Relaxed structures from a DFT study of Cu substituting for Al at the metastable form of the Σ5 (310)[001] symmetric tilt grain boundary in θ-CuAl2

They can include metastable forms and reference structures, such as a clean host or a free molecule. Learned potentials proposed many of the starting structures, and made any amorphous part.

A slab (Al111Cu57), relaxed in r2SCAN with the first 24 atoms held:
168
Lattice="9.5995 0 0 -2.3999 9.4891 0 0 0 39.15" pbc="T T F"
Al 1.202 6.825 18.48
Al 6.001 6.825 18.48
Al 1.202 3.579 18.765
Al 6.001 3.579 18.765
Cu 0.028 1.049 19.015
Cu 2.376 1.049 19.015
Cu 4.827 1.049 19.015
Cu 7.175 1.049 19.015
Al -1.198 5.928 19.406
Al 3.602 5.928 19.406
Al 3.602 2.924 19.927
Al 8.401 2.924 19.927
Al -1.198 8.62 20.423
Al 3.602 8.62 20.423
Al 1.202 2.212 21.069
Al 6.001 2.212 21.069
Al 3.602 0.432 21.234
Al 8.401 0.432 21.234
Cu 0.023 4.559 21.152
Cu 2.381 4.559 21.152
Cu 4.822 4.559 21.152
Cu 7.181 4.559 21.152
Al 1.202 6.794 21.172
Al 6.001 6.794 21.172
Al -1.211 6.898 6.513
Al 3.588 6.898 6.513
Al 1.188 7.233 7.513
Al 5.988 7.233 7.512
Cu 2.389 5.017 7.65
Cu 7.189 5.016 7.65
Cu -0.011 5.017 7.654
Cu 4.789 5.016 7.654
Al 1.188 2.914 8.121
Al 5.988 2.913 8.121
Al -1.201 8.999 8.102
Al 3.599 8.999 8.101
Al 3.588 3.435 9.23
Al 8.388 3.434 9.23
Al -1.21 6.539 9.286
Al 3.59 6.539 9.285
Cu -0.006 1.216 9.484
Cu 2.389 1.219 9.484
Cu 4.794 1.216 9.484
Cu 7.189 1.219 9.485
Al 1.191 8.524 9.843
Al 5.991 8.524 9.842
Al 1.192 5.284 9.906
Al 5.992 5.284 9.906
Al 1.19 2.848 11.062
Al 5.989 2.848 11.063
Al -1.211 9.165 11.143
Al 3.589 9.165 11.143
Cu -0.008 6.919 11.446
Cu 2.392 6.918 11.448
Cu 4.791 6.919 11.446
Cu 7.192 6.918 11.448
Al 3.594 4.651 11.648
Al 8.393 4.651 11.647
Al 3.593 1.51 11.715
Al 8.393 1.51 11.715
Al 1.193 8.575 12.938
Al 5.993 8.575 12.938
Al 1.189 5.341 13.036
Al 5.989 5.341 13.036
Cu -0.007 3.112 13.312
Cu 2.388 3.114 13.309
Cu 4.793 3.112 13.312
Cu 7.188 3.114 13.309
Al 1.193 0.873 13.553
Al 5.993 0.873 13.553
Al -1.203 7.141 13.666
Al 3.597 7.142 13.666
Al 3.588 1.519 14.885
Al 8.388 1.519 14.885
Al 3.594 4.734 14.897
Al 8.394 4.734 14.897
Cu -0.01 8.789 15.167
Cu 2.402 8.789 15.166
Cu 4.79 8.789 15.167
Cu 7.202 8.789 15.166
Al 1.199 6.547 15.448
Al 5.999 6.547 15.448
Al 1.198 3.381 15.559
Al 5.998 3.38 15.559
Al 1.201 0.956 16.745
Al 6 0.956 16.745
Al -1.203 7.305 16.873
Al 3.596 7.306 16.874
Cu -0.005 5.031 17.146
Cu 2.407 5.032 17.148
Cu 4.794 5.032 17.145
Cu 7.207 5.032 17.148
Al 3.605 2.717 17.243
Al 8.405 2.716 17.244
Al 1.2 9.153 17.329
Al 6 9.154 17.329
Al 3.604 2.856 22.686
Al 8.403 2.857 22.687
Al -1.195 6.097 22.71
Al 3.605 6.097 22.71
Cu 0.004 8.315 22.797
Cu 2.404 8.315 22.8
Cu 4.803 8.315 22.803
Cu 7.203 8.314 22.798
Al 1.203 0.981 23.33
Al 6.003 0.982 23.331
Al 1.2 4.269 23.368
Al 5.999 4.268 23.368
Al 3.604 0.329 24.539
Al 8.404 0.33 24.538
Al 1.209 6.722 24.461
Al 6.004 6.719 24.467
Cu 0.003 2.594 24.87
Cu 2.405 2.595 24.869
Cu 4.803 2.592 24.872
Cu 7.203 2.595 24.873
Al -1.2 4.851 25.116
Al 3.606 4.854 25.117
Al -1.196 8.04 25.101
Al 3.604 8.044 25.109
Al 1.209 0.94 26.382
Al 6.008 0.942 26.396
Al 1.204 4.181 26.475
Al 6.003 4.18 26.485
Cu 0.006 6.428 26.717
Cu 2.407 6.429 26.725
Cu 4.806 6.43 26.729
Cu 7.208 6.43 26.729
Al 1.209 8.66 26.977
Al 5.997 8.662 26.975
Al 3.607 2.34 27.089
Al 8.406 2.339 27.091
Al -1.191 4.774 28.262
Al 3.613 4.774 28.264
Al -1.182 7.959 28.389
Al 3.602 7.96 28.397
Cu 0.01 0.699 28.6
Cu 2.406 0.704 28.599
Cu 4.814 0.716 28.625
Cu 7.2 0.712 28.627
Al 1.205 2.947 28.857
Al 6.004 2.956 28.878
Al 1.209 6.134 28.968
Al 6.004 6.109 28.974
Al 1.217 8.576 30.134
Al 6.01 8.571 30.125
Al 3.582 2.261 30.184
Al 8.426 2.262 30.18
Cu 0.01 4.502 30.475
Cu 2.408 4.503 30.478
Cu 4.796 4.481 30.53
Cu 7.215 4.48 30.524
Al -1.171 6.705 30.803
Al 3.588 6.726 30.817
Al 1.219 0.356 30.859
Al 6.001 0.442 30.92
Cu 1.202 2.673 31.805
Al 6.005 6.159 31.919
Al 1.217 6.044 32.043
Al 6.008 2.888 32.111
Cu 4.826 8.304 32.345
Cu 0.027 8.22 32.361
Cu 7.212 8.25 32.352
Cu 2.393 8.268 32.357
Al 3.522 0.934 32.589
Al 8.526 0.954 32.586
Al 3.448 3.624 32.597
Al 8.559 3.636 32.591

A slab (Al111Cu57), relaxed in r2SCAN with the first 24 atoms held:
168
Lattice="9.5995 0 0 -2.3999 9.4891 0 0 0 39.15" pbc="T T F"
Al 1.202 6.825 18.48
Al 6.001 6.825 18.48
Al 1.202 3.579 18.765
Al 6.001 3.579 18.765
Cu 0.028 1.049 19.015
Cu 2.376 1.049 19.015
Cu 4.827 1.049 19.015
Cu 7.175 1.049 19.015
Al -1.198 5.928 19.406
Al 3.602 5.928 19.406
Al 3.602 2.924 19.927
Al 8.401 2.924 19.927
Al -1.198 8.62 20.423
Al 3.602 8.62 20.423
Al 1.202 2.212 21.069
Al 6.001 2.212 21.069
Al 3.602 0.432 21.234
Al 8.401 0.432 21.234
Cu 0.023 4.559 21.152
Cu 2.381 4.559 21.152
Cu 4.822 4.559 21.152
Cu 7.181 4.559 21.152
Al 1.202 6.794 21.172
Al 6.001 6.794 21.172
Al -1.21 6.895 6.514
Al 3.589 6.895 6.514
Al 1.189 7.23 7.514
Al 5.989 7.23 7.513
Cu 2.39 5.013 7.65
Cu 7.189 5.013 7.65
Cu -0.01 5.014 7.654
Cu 4.79 5.014 7.654
Al 1.189 2.911 8.121
Al 5.989 2.911 8.121
Al -1.2 8.996 8.102
Al 3.6 8.996 8.103
Al 3.589 3.432 9.23
Al 8.389 3.432 9.23
Al -1.209 6.536 9.285
Al 3.59 6.536 9.286
Cu -0.005 1.214 9.484
Cu 2.39 1.216 9.486
Cu 4.795 1.214 9.485
Cu 7.189 1.216 9.485
Al 1.192 8.522 9.843
Al 5.992 8.522 9.843
Al 1.193 5.282 9.907
Al 5.992 5.282 9.906
Al 1.191 2.845 11.063
Al 5.99 2.845 11.063
Al -1.21 9.163 11.144
Al 3.59 9.162 11.144
Cu -0.008 6.918 11.446
Cu 2.393 6.916 11.448
Cu 4.792 6.917 11.446
Cu 7.193 6.917 11.447
Al 3.594 4.649 11.648
Al 8.395 4.65 11.647
Al 3.594 1.508 11.716
Al 8.393 1.508 11.715
Al 1.194 8.573 12.939
Al 5.993 8.573 12.938
Al 1.189 5.34 13.036
Al 5.99 5.34 13.036
Cu -0.006 3.111 13.312
Cu 2.388 3.113 13.31
Cu 4.793 3.111 13.313
Cu 7.188 3.113 13.309
Al 1.194 0.871 13.554
Al 5.994 0.871 13.553
Al -1.202 7.14 13.666
Al 3.597 7.139 13.666
Al 3.589 1.518 14.886
Al 8.389 1.518 14.885
Al 3.595 4.731 14.898
Al 8.394 4.732 14.897
Cu -0.01 8.788 15.168
Cu 2.402 8.788 15.166
Cu 4.79 8.788 15.167
Cu 7.202 8.788 15.166
Al 1.198 6.545 15.448
Al 6 6.545 15.448
Al 1.198 3.38 15.56
Al 5.999 3.38 15.56
Al 1.2 0.955 16.745
Al 6 0.955 16.745
Al -1.203 7.304 16.874
Al 3.598 7.302 16.871
Cu -0.005 5.031 17.146
Cu 2.407 5.031 17.149
Cu 4.795 5.031 17.146
Cu 7.207 5.031 17.148
Al 3.605 2.716 17.243
Al 8.406 2.716 17.242
Al 1.201 9.153 17.33
Al 6 9.153 17.33
Al 3.604 2.857 22.693
Al 8.403 2.853 22.685
Al -1.195 6.102 22.702
Al 3.604 6.096 22.71
Cu 0.003 8.318 22.797
Cu 2.403 8.316 22.798
Cu 4.802 8.317 22.798
Cu 7.203 8.319 22.796
Al 1.204 0.986 23.335
Al 5.999 0.985 23.335
Al 1.202 4.267 23.368
Al 5.996 4.271 23.37
Al 3.602 0.332 24.538
Al 8.403 0.337 24.534
Al 1.205 6.722 24.458
Al 6.004 6.726 24.457
Cu 0.002 2.6 24.869
Cu 2.406 2.6 24.888
Cu 4.799 2.6 24.889
Cu 7.201 2.601 24.868
Al -1.199 4.853 25.113
Al 3.599 4.852 25.122
Al -1.198 8.045 25.099
Al 3.601 8.046 25.101
Al 1.207 0.944 26.382
Al 6.005 0.946 26.383
Al 1.196 4.172 26.501
Al 6.007 4.175 26.504
Cu 0.002 6.426 26.711
Cu 2.405 6.427 26.716
Cu 4.802 6.431 26.713
Cu 7.204 6.432 26.714
Al 1.197 8.658 26.964
Al 6.004 8.667 26.961
Al 3.603 2.341 27.123
Al 8.403 2.358 27.082
Al -1.193 4.776 28.261
Al 3.609 4.793 28.281
Al -1.194 7.972 28.368
Al 3.607 7.986 28.352
Cu 0.009 0.727 28.59
Cu 2.403 0.699 28.601
Cu 4.803 0.704 28.601
Cu 7.202 0.73 28.59
Al 1.256 2.954 28.908
Al 5.95 2.951 28.904
Al 6.015 6.138 28.949
Al 1.193 6.135 28.954
Cu 3.599 2.447 29.991
Al 8.404 2.293 30.147
Al 1.21 8.574 30.085
Al 6.007 8.578 30.101
Cu 0.003 4.516 30.516
Cu 7.212 4.514 30.505
Cu 2.408 4.585 30.508
Cu 4.806 4.576 30.497
Al 1.191 0.389 30.821
Al 6.023 0.398 30.821
Al -1.192 6.74 30.795
Al 3.608 6.784 30.781
Al 1.264 2.822 31.949
Al 5.959 2.831 31.957
Al 6.002 6.145 31.974
Al 1.215 6.18 31.975
Al 3.605 1.075 32.253
Cu 0.023 8.328 32.314
Cu 2.393 8.342 32.32
Cu 4.819 8.296 32.335
Cu 7.198 8.28 32.33
Al 8.423 0.961 32.531
Al 8.411 3.649 32.604
Al 3.609 3.784 32.567

A slab (Al111Cu57), relaxed in r2SCAN with the first 24 atoms held:
168
Lattice="9.5995 0 0 -2.3999 9.4891 0 0 0 39.15" pbc="T T F"
Al 1.202 6.825 18.48
Al 6.001 6.825 18.48
Al 1.202 3.579 18.765
Al 6.001 3.579 18.765
Cu 0.028 1.049 19.015
Cu 2.376 1.049 19.015
Cu 4.827 1.049 19.015
Cu 7.175 1.049 19.015
Al -1.198 5.928 19.406
Al 3.602 5.928 19.406
Al 3.602 2.924 19.927
Al 8.401 2.924 19.927
Al -1.198 8.62 20.423
Al 3.602 8.62 20.423
Al 1.202 2.212 21.069
Al 6.001 2.212 21.069
Al 3.602 0.432 21.234
Al 8.401 0.432 21.234
Cu 0.023 4.559 21.152
Cu 2.381 4.559 21.152
Cu 4.822 4.559 21.152
Cu 7.181 4.559 21.152
Al 1.202 6.794 21.172
Al 6.001 6.794 21.172
Al 3.592 6.765 6.527
Al -1.208 6.872 6.547
Cu 2.388 4.906 7.59
Cu 4.799 4.911 7.593
Al 1.245 7.15 7.564
Al 5.938 7.152 7.565
Cu -0.008 4.973 7.661
Cu 7.197 4.976 7.657
Al 1.178 2.852 8.122
Al 6.009 2.861 8.131
Al -1.196 8.963 8.128
Al 3.602 8.695 8.333
Al 3.596 3.389 9.184
Al 8.391 3.388 9.233
Al -1.203 6.492 9.297
Cu 3.594 6.247 9.369
Cu -0.003 1.179 9.502
Cu 2.396 1.188 9.503
Cu 4.81 1.156 9.476
Cu 7.188 1.151 9.475
Al 1.25 5.275 9.887
Al 5.946 5.266 9.884
Al 1.184 8.494 9.869
Al 6.012 8.489 9.871
Al 1.181 2.836 11.055
Al 6.01 2.812 11.057
Al -1.204 9.142 11.166
Al 3.598 9.161 11.201
Cu 0.001 6.896 11.448
Cu 7.195 6.887 11.447
Cu 2.402 6.928 11.462
Cu 4.794 6.922 11.46
Al 8.403 4.634 11.64
Al 3.595 4.679 11.611
Al 3.605 1.508 11.708
Al 8.392 1.491 11.72
Al 1.198 8.575 12.938
Al 5.996 8.559 12.945
Al 1.195 5.34 13.035
Al 5.994 5.341 13.04
Cu -0.002 3.106 13.311
Cu 2.395 3.125 13.283
Cu 4.794 3.129 13.286
Cu 7.195 3.112 13.309
Al 1.197 0.874 13.556
Al 5.995 0.889 13.574
Al -1.198 7.14 13.666
Al 3.599 7.142 13.678
Al 3.587 1.529 14.871
Al 8.396 1.519 14.888
Al 3.595 4.732 14.898
Al 8.396 4.731 14.895
Cu -0.007 8.793 15.166
Cu 2.402 8.797 15.17
Cu 4.793 8.789 15.175
Cu 7.204 8.786 15.169
Al 1.202 6.549 15.447
Al 6.001 6.546 15.451
Al 1.203 3.384 15.553
Al 6 3.383 15.554
Al 1.201 0.958 16.742
Al 6.001 0.959 16.747
Al -1.199 7.311 16.882
Al 3.596 7.31 16.878
Cu -0.004 5.032 17.143
Cu 2.407 5.033 17.149
Cu 4.795 5.032 17.148
Cu 7.207 5.033 17.147
Al 3.606 2.719 17.237
Al 8.403 2.717 17.243
Al 1.2 9.151 17.332
Al 6.001 9.153 17.333
Al 3.602 2.856 22.685
Al 8.402 2.856 22.684
Al -1.195 6.097 22.709
Al 3.604 6.097 22.709
Cu 0.002 8.314 22.8
Cu 2.403 8.314 22.799
Cu 4.802 8.314 22.8
Cu 7.202 8.314 22.799
Al 1.201 0.98 23.332
Al 6.001 0.98 23.332
Al 1.199 4.268 23.366
Al 5.999 4.268 23.367
Al 3.601 0.33 24.542
Al 8.402 0.33 24.543
Al 1.202 6.722 24.465
Al 6.003 6.722 24.465
Cu 0 2.594 24.87
Cu 2.402 2.596 24.87
Cu 4.8 2.594 24.87
Cu 7.201 2.596 24.87
Al -1.202 4.851 25.117
Al 3.598 4.851 25.118
Al -1.2 8.04 25.105
Al 3.6 8.04 25.105
Al 1.206 0.941 26.384
Al 6.005 0.941 26.384
Al 1.199 4.174 26.488
Al 5.999 4.174 26.488
Cu -0.001 6.424 26.723
Cu 2.401 6.426 26.726
Cu 4.799 6.424 26.723
Cu 7.201 6.426 26.727
Al 1.199 8.657 26.971
Al 5.999 8.656 26.971
Al 3.604 2.339 27.085
Al 8.404 2.339 27.085
Al -1.198 4.766 28.263
Al 3.602 4.766 28.263
Al -1.194 7.962 28.379
Al 3.605 7.962 28.379
Cu 0.008 0.706 28.609
Cu 2.401 0.707 28.609
Cu 4.807 0.706 28.608
Cu 7.201 0.707 28.608
Al 1.201 2.945 28.88
Al 6 2.945 28.881
Al 1.199 6.12 28.97
Al 5.998 6.12 28.97
Al 1.206 8.571 30.132
Al 6.006 8.571 30.132
Al 3.602 2.265 30.178
Al 8.401 2.265 30.179
Cu -0.004 4.491 30.514
Cu 2.406 4.492 30.514
Cu 4.796 4.491 30.514
Cu 7.206 4.491 30.515
Al -1.2 6.724 30.801
Al 3.601 6.724 30.801
Al 1.203 0.366 30.869
Al 6.003 0.366 30.868
Al 1.205 2.791 32.01
Al 6.004 2.79 32.009
Al 1.202 6.124 31.966
Al 6.001 6.123 31.967
Cu 0.013 8.259 32.36
Cu 2.392 8.258 32.36
Cu 4.813 8.259 32.36
Cu 7.192 8.257 32.361
Al 3.607 0.939 32.566
Al 8.406 0.939 32.566
Al 3.605 3.66 32.63
Al 8.404 3.66 32.631

A slab (Al111Cu57), relaxed in r2SCAN with the first 24 atoms held:
168
Lattice="9.5995 0 0 -2.3999 9.4891 0 0 0 39.15" pbc="T T F"
Al 1.202 6.825 18.48
Al 6.001 6.825 18.48
Al 1.202 3.579 18.765
Al 6.001 3.579 18.765
Cu 0.028 1.049 19.015
Cu 2.376 1.049 19.015
Cu 4.827 1.049 19.015
Cu 7.175 1.049 19.015
Al -1.198 5.928 19.406
Al 3.602 5.928 19.406
Al 3.602 2.924 19.927
Al 8.401 2.924 19.927
Al -1.198 8.62 20.423
Al 3.602 8.62 20.423
Al 1.202 2.212 21.069
Al 6.001 2.212 21.069
Al 3.602 0.432 21.234
Al 8.401 0.432 21.234
Cu 0.023 4.559 21.152
Cu 2.381 4.559 21.152
Cu 4.822 4.559 21.152
Cu 7.181 4.559 21.152
Al 1.202 6.794 21.172
Al 6.001 6.794 21.172
Al -1.365 6.91 6.562
Al 3.752 6.917 6.569
Al 1.189 7.243 7.418
Cu -0.01 5.053 7.647
Cu 2.404 5.058 7.644
Cu 4.805 4.982 7.667
Cu 7.189 4.974 7.661
Cu 6 7.202 7.742
Al 1.194 2.946 8.12
Al 5.993 2.881 8.125
Al -1.227 9.017 8.082
Al 3.619 9.029 8.085
Al 3.594 3.436 9.227
Al 8.395 3.44 9.231
Al -1.225 6.546 9.283
Al 3.627 6.554 9.285
Cu -0.003 1.224 9.478
Cu 2.388 1.219 9.469
Cu 4.794 1.208 9.49
Cu 7.198 1.217 9.501
Al 1.194 8.515 9.801
Al 5.995 8.525 9.848
Al 1.202 5.285 9.901
Al 6 5.271 9.914
Al 1.194 2.849 11.062
Al 5.989 2.838 11.071
Al -1.201 9.176 11.143
Al 3.59 9.166 11.149
Cu 0 6.929 11.434
Cu 2.397 6.926 11.435
Cu 4.798 6.922 11.456
Cu 7.199 6.928 11.452
Al 3.6 4.658 11.642
Al 8.4 4.664 11.648
Al 3.588 1.512 11.71
Al 8.405 1.516 11.719
Al 1.195 8.583 12.931
Al 5.996 8.585 12.935
Al 1.196 5.35 13.027
Al 5.995 5.345 13.035
Cu -0.002 3.12 13.311
Cu 2.392 3.122 13.309
Cu 4.795 3.117 13.313
Cu 7.192 3.118 13.308
Al 1.198 0.877 13.551
Al 5.995 0.875 13.552
Al -1.196 7.144 13.665
Al 3.597 7.144 13.666
Al 3.591 1.518 14.877
Al 8.392 1.521 14.882
Al 3.595 4.734 14.9
Al 8.396 4.736 14.899
Cu -0.008 8.79 15.167
Cu 2.403 8.79 15.166
Cu 4.792 8.791 15.168
Cu 7.203 8.791 15.167
Al 1.201 6.546 15.444
Al 6 6.548 15.449
Al 1.198 3.38 15.561
Al 6.001 3.381 15.562
Al 1.2 0.956 16.745
Al 6.001 0.958 16.744
Al -1.201 7.309 16.876
Al 3.597 7.309 16.876
Cu -0.005 5.033 17.146
Cu 2.407 5.033 17.148
Cu 4.794 5.032 17.147
Cu 7.206 5.034 17.149
Al 3.605 2.715 17.241
Al 8.404 2.718 17.242
Al 1.2 9.152 17.33
Al 6.001 9.152 17.331
Al 3.603 2.855 22.685
Al 8.403 2.856 22.685
Al -1.195 6.097 22.71
Al 3.605 6.097 22.709
Cu 0.003 8.315 22.8
Cu 2.403 8.313 22.799
Cu 4.802 8.315 22.8
Cu 7.202 8.314 22.799
Al 1.201 0.98 23.332
Al 6.001 0.98 23.332
Al 1.199 4.267 23.366
Al 5.999 4.268 23.366
Al 3.602 0.33 24.542
Al 8.402 0.33 24.542
Al 1.203 6.721 24.465
Al 6.003 6.722 24.465
Cu 0.001 2.594 24.871
Cu 2.402 2.596 24.871
Cu 4.801 2.594 24.871
Cu 7.202 2.596 24.87
Al -1.201 4.851 25.118
Al 3.598 4.851 25.117
Al -1.199 8.04 25.105
Al 3.6 8.04 25.105
Al 1.207 0.94 26.384
Al 6.006 0.941 26.384
Al 1.2 4.174 26.488
Al 6 4.173 26.488
Cu 0 6.424 26.723
Cu 2.402 6.426 26.727
Cu 4.8 6.424 26.723
Cu 7.202 6.426 26.726
Al 1.2 8.657 26.97
Al 6 8.656 26.97
Al 3.605 2.338 27.085
Al 8.404 2.338 27.085
Al -1.197 4.765 28.262
Al 3.603 4.765 28.262
Al -1.194 7.961 28.379
Al 3.606 7.961 28.379
Cu 0.008 0.705 28.608
Cu 2.402 0.706 28.608
Cu 4.808 0.705 28.609
Cu 7.202 0.706 28.609
Al 1.202 2.944 28.88
Al 6.001 2.944 28.88
Al 1.2 6.12 28.97
Al 6 6.12 28.97
Al 1.207 8.57 30.132
Al 6.007 8.571 30.133
Al 3.602 2.264 30.178
Al 8.402 2.264 30.178
Cu -0.003 4.491 30.513
Cu 2.407 4.491 30.514
Cu 4.797 4.492 30.513
Cu 7.207 4.491 30.514
Al -1.199 6.724 30.801
Al 3.601 6.724 30.802
Al 1.205 0.365 30.867
Al 6.005 0.364 30.868
Al 1.205 2.789 32.008
Al 6.005 2.789 32.008
Al 1.203 6.124 31.965
Al 6.003 6.124 31.965
Cu 0.014 8.259 32.359
Cu 2.393 8.258 32.36
Cu 4.814 8.259 32.36
Cu 7.193 8.258 32.36
Al 3.608 0.939 32.566
Al 8.408 0.94 32.566
Al 3.605 3.659 32.629
Al 8.404 3.659 32.629

A slab (Al111Cu57), relaxed in r2SCAN with the first 24 atoms held:
168
Lattice="9.5995 0 0 -2.3999 9.4891 0 0 0 39.15" pbc="T T F"
Al 1.202 6.825 18.48
Al 6.001 6.825 18.48
Al 1.202 3.579 18.765
Al 6.001 3.579 18.765
Cu 0.028 1.049 19.015
Cu 2.376 1.049 19.015
Cu 4.827 1.049 19.015
Cu 7.175 1.049 19.015
Al -1.198 5.928 19.406
Al 3.602 5.928 19.406
Al 3.602 2.924 19.927
Al 8.401 2.924 19.927
Al -1.198 8.62 20.423
Al 3.602 8.62 20.423
Al 1.202 2.212 21.069
Al 6.001 2.212 21.069
Al 3.602 0.432 21.234
Al 8.401 0.432 21.234
Cu 0.023 4.559 21.152
Cu 2.381 4.559 21.152
Cu 4.822 4.559 21.152
Cu 7.181 4.559 21.152
Al 1.202 6.794 21.172
Al 6.001 6.794 21.172
Al -1.193 6.927 6.521
Al 3.602 6.929 6.564
Al 1.234 7.263 7.505
Al 5.976 7.257 7.5
Cu 0.002 5.042 7.666
Cu 2.4 5.007 7.65
Cu 4.804 5.01 7.653
Cu 7.201 5.037 7.655
Al 1.184 2.918 8.136
Al 6 2.905 8.115
Al -1.218 9.024 8.108
Cu 3.533 8.774 8.375
Al 3.597 3.429 9.23
Al 8.386 3.441 9.239
Al 3.602 6.497 9.302
Al -1.199 6.563 9.288
Cu -0.013 1.223 9.494
Cu 2.385 1.222 9.498
Cu 4.796 1.232 9.487
Cu 7.18 1.219 9.473
Al 1.209 8.542 9.844
Al 5.967 8.535 9.833
Al 1.188 5.279 9.916
Al 6.015 5.277 9.907
Al 1.177 2.844 11.072
Al 6.002 2.844 11.077
Al -1.215 9.168 11.149
Al 3.591 9.171 11.121
Cu -0.002 6.929 11.445
Cu 7.193 6.927 11.442
Cu 2.396 6.92 11.455
Cu 4.798 6.919 11.454
Al 3.596 4.663 11.647
Al 3.606 1.522 11.709
Al 8.377 1.514 11.71
Al 8.398 4.657 11.656
Al 1.199 8.586 12.931
Al 5.991 8.585 12.933
Al 1.189 5.345 13.036
Al 5.995 5.346 13.041
Cu -0.007 3.111 13.318
Cu 2.389 3.12 13.304
Cu 4.794 3.125 13.318
Cu 7.191 3.118 13.323
Al 5.995 0.874 13.538
Al 1.194 0.877 13.555
Al -1.2 7.147 13.662
Al 3.6 7.145 13.668
Al 3.59 1.521 14.878
Al 8.39 1.517 14.884
Al 3.594 4.737 14.902
Al 8.395 4.738 14.896
Cu -0.008 8.793 15.166
Cu 2.403 8.796 15.163
Cu 4.791 8.79 15.166
Cu 7.203 8.788 15.166
Al 1.203 6.55 15.447
Al 6 6.549 15.453
Al 1.199 3.382 15.561
Al 6 3.384 15.567
Al 1.201 0.957 16.744
Al 6 0.957 16.745
Al -1.201 7.313 16.88
Al 3.597 7.312 16.877
Cu -0.005 5.033 17.143
Cu 2.408 5.034 17.149
Cu 7.208 5.035 17.15
Al 3.607 2.717 17.241
Al 8.405 2.716 17.243
Cu 4.795 5.035 17.151
Al 1.202 9.153 17.329
Al 5.999 9.153 17.33
Al 3.602 2.857 22.685
Al 8.402 2.856 22.685
Al -1.195 6.097 22.709
Al 3.605 6.096 22.709
Cu 0.002 8.315 22.8
Cu 2.402 8.314 22.8
Cu 4.802 8.314 22.8
Cu 7.202 8.314 22.798
Al 1.2 0.98 23.332
Al 6.001 0.98 23.332
Al 1.199 4.267 23.366
Al 5.998 4.268 23.366
Al 3.601 0.33 24.542
Al 8.401 0.33 24.542
Al 1.202 6.722 24.464
Al 6.002 6.722 24.465
Cu 0 2.594 24.87
Cu 2.401 2.596 24.87
Cu 4.8 2.594 24.87
Cu 7.201 2.596 24.87
Al -1.203 4.851 25.117
Al 3.598 4.851 25.118
Al -1.2 8.041 25.105
Al 3.6 8.041 25.105
Al 1.206 0.941 26.384
Al 6.005 0.941 26.384
Al 1.199 4.174 26.487
Al 5.999 4.174 26.488
Cu -0.001 6.424 26.722
Cu 2.401 6.426 26.726
Cu 4.799 6.425 26.723
Cu 7.2 6.426 26.726
Al 1.199 8.657 26.971
Al 5.999 8.657 26.97
Al 3.604 2.338 27.084
Al 8.404 2.338 27.084
Al -1.198 4.765 28.262
Al 3.602 4.766 28.262
Al -1.195 7.962 28.379
Al 3.605 7.962 28.379
Cu 0.008 0.706 28.608
Cu 2.401 0.707 28.609
Cu 4.807 0.706 28.608
Cu 7.201 0.707 28.608
Al 1.201 2.945 28.879
Al 6 2.945 28.88
Al 1.199 6.12 28.969
Al 5.998 6.121 28.97
Al 1.206 8.571 30.131
Al 6.006 8.571 30.132
Al 3.602 2.265 30.178
Al 8.401 2.265 30.178
Cu -0.004 4.492 30.513
Cu 2.406 4.492 30.513
Cu 4.796 4.492 30.513
Cu 7.206 4.492 30.513
Al -1.2 6.724 30.8
Al 3.6 6.724 30.801
Al 1.204 0.365 30.868
Al 6.004 0.365 30.868
Al 1.205 2.791 32.008
Al 6.005 2.79 32.008
Al 1.201 6.124 31.965
Al 6.001 6.123 31.966
Cu 0.013 8.259 32.358
Cu 2.392 8.257 32.359
Cu 4.813 8.259 32.359
Cu 7.192 8.257 32.359
Al 3.607 0.939 32.565
Al 8.407 0.939 32.566
Al 3.604 3.66 32.629
Al 8.404 3.66 32.63
